Relaxed structures from a DFT study of Ru(tmm)(CO)2 adsorbed on Ru(0001)

They can include metastable forms and reference structures, such as a clean host or a free molecule. Learned potentials proposed many of the starting structures, and made any amorphous part.

A slab (C6H6O2Ru65), relaxed in rev-vdW-DF2 with the first 32 atoms held:
79
Lattice="10.8425 0 0 -5.4212 9.3898 0 0 0 25" pbc="T T F"
Ru 0 1.565 6
Ru 2.711 1.565 6
Ru 5.421 1.565 6
Ru 8.132 1.565 6
Ru -1.355 3.912 6
Ru 1.355 3.912 6
Ru 4.066 3.912 6
Ru 6.777 3.912 6
Ru -2.711 6.26 6
Ru 0 6.26 6
Ru 2.711 6.26 6
Ru 5.421 6.26 6
Ru -4.066 8.607 6
Ru -1.355 8.607 6
Ru 1.355 8.607 6
Ru 4.066 8.607 6
Ru 1.355 0.783 8.138
Ru 4.066 0.783 8.138
Ru 6.777 0.783 8.138
Ru 9.487 0.783 8.138
Ru 0 3.13 8.138
Ru 2.711 3.13 8.138
Ru 5.421 3.13 8.138
Ru 8.132 3.13 8.138
Ru -1.355 5.477 8.138
Ru 1.355 5.477 8.138
Ru 4.066 5.477 8.138
Ru 6.777 5.477 8.138
Ru -2.711 7.825 8.138
Ru 0 7.825 8.138
Ru 2.711 7.825 8.138
Ru 5.421 7.825 8.138
Ru 5.424 1.564 10.221
Ru 4.051 3.918 10.241
Ru 6.801 3.924 10.244
Ru 0.005 1.559 10.285
Ru 2.719 1.556 10.276
Ru 8.137 1.556 10.273
Ru -1.346 3.91 10.277
Ru 1.357 3.91 10.277
Ru 5.438 6.247 10.27
Ru -2.706 6.259 10.265
Ru 0.009 6.254 10.283
Ru 2.713 6.255 10.281
Ru -4.051 8.598 10.266
Ru -1.346 8.613 10.271
Ru 1.359 8.608 10.27
Ru 4.067 8.599 10.264
Ru 1.334 0.782 12.33
Ru 9.515 0.775 12.33
Ru 0.003 3.123 12.337
Ru 2.682 3.133 12.329
Ru 5.423 3.114 12.258
Ru 8.162 3.145 12.33
Ru -1.355 5.478 12.329
Ru 1.337 5.475 12.336
Ru -2.716 7.798 12.333
Ru 0.003 7.783 12.332
Ru 2.713 7.803 12.326
Ru 5.429 7.865 12.316
Ru 6.823 0.746 12.431
Ru 6.717 5.437 12.409
Ru 4.101 5.478 12.366
Ru 4.028 0.75 12.457
C 5.526 5.288 14.298
H 4.452 5.696 14.323
C 7.015 0.69 14.434
Ru 5.469 2.068 14.424
C 3.861 0.741 14.467
H 6.083 6.122 14.766
H 7.702 3.767 15.154
C 5.545 4.099 15.216
H 3.375 3.846 15.336
O 7.563 0.187 15.356
O 3.301 0.269 15.398
C 6.75 3.419 15.569
C 4.345 3.459 15.661
H 6.822 2.913 16.538
H 4.338 2.937 16.624

A slab (C6H6O2Ru65), relaxed in rev-vdW-DF2 with the first 32 atoms held:
79
Lattice="10.8425 0 0 -5.4212 9.3898 0 0 0 25" pbc="T T F"
Ru 0 1.565 6
Ru 2.711 1.565 6
Ru 5.421 1.565 6
Ru 8.132 1.565 6
Ru -1.355 3.912 6
Ru 1.355 3.912 6
Ru 4.066 3.912 6
Ru 6.777 3.912 6
Ru -2.711 6.26 6
Ru 0 6.26 6
Ru 2.711 6.26 6
Ru 5.421 6.26 6
Ru -4.066 8.607 6
Ru -1.355 8.607 6
Ru 1.355 8.607 6
Ru 4.066 8.607 6
Ru 1.355 0.783 8.138
Ru 4.066 0.783 8.138
Ru 6.777 0.783 8.138
Ru 9.487 0.783 8.138
Ru 0 3.13 8.138
Ru 2.711 3.13 8.138
Ru 5.421 3.13 8.138
Ru 8.132 3.13 8.138
Ru -1.355 5.477 8.138
Ru 1.355 5.477 8.138
Ru 4.066 5.477 8.138
Ru 6.777 5.477 8.138
Ru -2.711 7.825 8.138
Ru 0 7.825 8.138
Ru 2.711 7.825 8.138
Ru 5.421 7.825 8.138
Ru 5.426 1.571 10.222
Ru 0.008 1.559 10.28
Ru 2.725 1.563 10.273
Ru 8.13 1.565 10.274
Ru -1.348 3.911 10.27
Ru 1.362 3.911 10.271
Ru 4.082 3.901 10.278
Ru 6.777 3.9 10.274
Ru 0.007 6.25 10.278
Ru -2.699 6.263 10.279
Ru 2.714 6.262 10.279
Ru 5.427 6.266 10.258
Ru -4.057 8.602 10.262
Ru -1.349 8.61 10.265
Ru 1.361 8.609 10.268
Ru 4.071 8.601 10.262
Ru 1.334 0.784 12.323
Ru 9.513 0.784 12.323
Ru 0.004 3.125 12.329
Ru 2.665 3.129 12.332
Ru 8.186 3.136 12.332
Ru -1.343 5.478 12.326
Ru 1.353 5.479 12.328
Ru 4.062 5.474 12.348
Ru 6.788 5.477 12.344
Ru -2.707 7.811 12.327
Ru 0.002 7.774 12.322
Ru 2.714 7.813 12.326
Ru 5.425 7.868 12.32
Ru 4.02 0.747 12.421
Ru 6.826 0.751 12.416
Ru 5.428 3.226 12.442
C 5.422 4.741 14.114
H 4.52 5.428 14.297
H 6.322 5.43 14.294
C 3.828 0.479 14.421
C 7.019 0.471 14.418
Ru 5.429 1.737 14.497
C 5.425 3.743 15.238
H 3.258 3.482 15.274
H 7.593 3.487 15.274
O -2.196 9.297 15.269
O 2.201 9.276 15.258
C 4.214 3.131 15.674
C 6.638 3.133 15.675
H 4.168 2.675 16.668
H 6.685 2.68 16.67

A slab (C6H6O2Ru65), relaxed in rev-vdW-DF2 with the first 32 atoms held:
79
Lattice="10.8425 0 0 -5.4212 9.3898 0 0 0 25" pbc="T T F"
Ru 0 1.565 6
Ru 2.711 1.565 6
Ru 5.421 1.565 6
Ru 8.132 1.565 6
Ru -1.355 3.912 6
Ru 1.355 3.912 6
Ru 4.066 3.912 6
Ru 6.777 3.912 6
Ru -2.711 6.26 6
Ru 0 6.26 6
Ru 2.711 6.26 6
Ru 5.421 6.26 6
Ru -4.066 8.607 6
Ru -1.355 8.607 6
Ru 1.355 8.607 6
Ru 4.066 8.607 6
Ru 1.355 0.783 8.138
Ru 4.066 0.783 8.138
Ru 6.777 0.783 8.138
Ru 9.487 0.783 8.138
Ru 0 3.13 8.138
Ru 2.711 3.13 8.138
Ru 5.421 3.13 8.138
Ru 8.132 3.13 8.138
Ru -1.355 5.477 8.138
Ru 1.355 5.477 8.138
Ru 4.066 5.477 8.138
Ru 6.777 5.477 8.138
Ru -2.711 7.825 8.138
Ru 0 7.825 8.138
Ru 2.711 7.825 8.138
Ru 5.421 7.825 8.138
Ru 5.43 1.563 10.221
Ru 4.053 3.927 10.246
Ru 6.804 3.916 10.24
Ru 0.008 1.558 10.285
Ru 2.718 1.555 10.273
Ru 8.135 1.557 10.276
Ru -1.343 3.909 10.277
Ru 1.36 3.911 10.277
Ru 5.417 6.248 10.27
Ru -2.7 6.257 10.282
Ru 0.007 6.254 10.283
Ru 2.719 6.256 10.263
Ru -4.053 8.598 10.264
Ru -1.347 8.608 10.267
Ru 1.358 8.614 10.275
Ru 4.065 8.598 10.265
Ru 1.333 0.776 12.328
Ru 9.513 0.779 12.33
Ru 0.004 3.123 12.337
Ru 2.691 3.137 12.331
Ru 5.423 3.114 12.259
Ru 8.171 3.139 12.328
Ru -1.329 5.474 12.333
Ru 1.361 5.478 12.331
Ru -2.704 7.802 12.328
Ru 0.005 7.782 12.332
Ru 2.724 7.798 12.329
Ru 5.423 7.865 12.316
Ru 4.024 0.743 12.432
Ru 4.133 5.445 12.41
Ru 6.749 5.472 12.364
Ru 6.822 0.752 12.457
C 5.325 5.285 14.298
H 6.397 5.694 14.328
C 3.835 0.686 14.434
Ru 5.382 2.066 14.424
C 6.986 0.738 14.469
H 4.763 6.12 14.76
H 3.144 3.77 15.143
C 5.3 4.096 15.216
H 7.468 3.841 15.343
O 3.29 0.184 15.358
O 7.543 0.26 15.397
C 4.093 3.42 15.563
C 6.498 3.454 15.665
H 4.016 2.909 16.529
H 6.502 2.937 16.631

A slab (C6H6O2Ru65), relaxed in rev-vdW-DF2 with the first 32 atoms held:
79
Lattice="10.8425 0 0 -5.4212 9.3898 0 0 0 25" pbc="T T F"
Ru 0 1.565 6
Ru 2.711 1.565 6
Ru 5.421 1.565 6
Ru 8.132 1.565 6
Ru -1.355 3.912 6
Ru 1.355 3.912 6
Ru 4.066 3.912 6
Ru 6.777 3.912 6
Ru -2.711 6.26 6
Ru 0 6.26 6
Ru 2.711 6.26 6
Ru 5.421 6.26 6
Ru -4.066 8.607 6
Ru -1.355 8.607 6
Ru 1.355 8.607 6
Ru 4.066 8.607 6
Ru 1.355 0.783 8.138
Ru 4.066 0.783 8.138
Ru 6.777 0.783 8.138
Ru 9.487 0.783 8.138
Ru 0 3.13 8.138
Ru 2.711 3.13 8.138
Ru 5.421 3.13 8.138
Ru 8.132 3.13 8.138
Ru -1.355 5.477 8.138
Ru 1.355 5.477 8.138
Ru 4.066 5.477 8.138
Ru 6.777 5.477 8.138
Ru -2.711 7.825 8.138
Ru 0 7.825 8.138
Ru 2.711 7.825 8.138
Ru 5.421 7.825 8.138
Ru 2.707 1.575 10.241
Ru 8.164 1.58 10.245
Ru 0.002 1.555 10.267
Ru 5.439 1.559 10.251
Ru -1.343 3.913 10.276
Ru 1.363 3.908 10.277
Ru 4.082 3.89 10.256
Ru 6.773 3.897 10.256
Ru -2.703 6.26 10.278
Ru 0.003 6.258 10.274
Ru 2.709 6.258 10.273
Ru 5.424 6.256 10.274
Ru -4.065 8.594 10.271
Ru -1.351 8.6 10.261
Ru 1.363 8.606 10.276
Ru 4.075 8.6 10.268
Ru 6.848 0.743 12.334
Ru 1.334 0.791 12.31
Ru 3.992 0.78 12.326
Ru 9.48 0.773 12.319
Ru 0.001 3.12 12.322
Ru 2.692 3.111 12.337
Ru 8.166 3.127 12.345
Ru -1.322 5.454 12.317
Ru 1.331 5.492 12.322
Ru 2.732 7.803 12.327
Ru 5.408 7.831 12.321
Ru 4.047 5.473 12.358
Ru 6.786 5.483 12.354
Ru -2.736 7.8 12.361
Ru 0.041 7.826 12.411
Ru 5.399 3.078 12.54
C -1.256 8.79 13.915
C 6.748 4.074 14.131
C 4.279 4.033 14.232
H 4.259 5.173 14.34
H 6.758 5.223 14.288
Ru 5.611 0.671 14.453
O -2.159 8.128 14.487
H 7.694 3.671 14.556
C 5.545 3.458 14.702
H 3.374 3.613 14.702
C 1.247 9.004 15.586
C 5.651 2.39 15.689
O 1.917 8.299 16.219
H 4.737 2.232 16.285
H 6.542 2.457 16.324
